Relaxed crystal structures

MgZnO2 (Pmmn), relaxed in r2SCAN:
{"group": "Pmmn", "origin": 2, "cell": {"a": 4.238, "b": 3.006, "c": 5.991}, "sites": [["Zn", "2a", 0.25, 0.25, 0.1263], ["Mg", "2a", 0.25, 0.25, 0.6262], ["O", "2b", 0.25, 0.75, 0.8713], ["O", "2b", 0.25, 0.75, 0.3806]]}
